Relaxed surfaces of BaBiO3 (P21/c)

Miller indices refer to the conventional cell with roughly a = 6.2 Å, b = 6.2 Å, c = 10.7 Å, beta = 125.4°. A slab's termination, or an adsorbate's site, needn't be the most stable one. Unless it was free, the lattice is the bulk crystal's, which may come from another functional.

A (10-1) slab (8 Ba, 8 Bi and 24 O atoms), relaxed in r2SCAN:
40
Lattice="6.1545 0 0 0 8.6872 0 0 0 28.185" pbc="T T F"
O 5.264 0.006 8.451
O 5.072 4.296 8.628
O 2.952 6.408 9.226
Bi 3.4 8.657 9.261
Ba 0.213 2.124 9.425
Ba 0.165 6.527 9.36
O 3.074 2.256 9.629
Bi 3.304 4.366 9.603
O 1.434 4.4 10.593
O 1.247 8.485 11.002
O 4.27 8.467 11.205
O 4.15 4.578 11.461
O 5.95 2.106 12.104
Bi 6.045 0.017 12.526
Ba 3.032 2.126 12.483
Ba 2.834 6.626 12.537
Bi 6.026 4.31 12.574
O 6.074 6.615 12.897
O 1.575 0.316 13.906
O 4.688 0.303 14.08
O 1.611 4.024 14.105
O 4.652 4.011 14.279
O 2.997 6.398 15.288
Bi 2.948 0.017 15.611
Ba 5.912 6.388 15.648
Ba 6.109 2.201 15.702
Bi 2.967 4.309 15.659
O 2.873 2.22 16.081
O 1.073 8.436 16.724
O 1.193 4.547 16.98
O 4.324 4.528 17.183
O 4.511 8.614 17.592
O 6.151 2.071 18.556
Bi 0.227 8.648 18.582
Ba 3.29 2.202 18.76
Ba 3.242 6.487 18.825
Bi 0.322 4.357 18.924
O 6.029 6.606 18.959
O 1.995 0.031 19.557
O 2.187 4.321 19.734
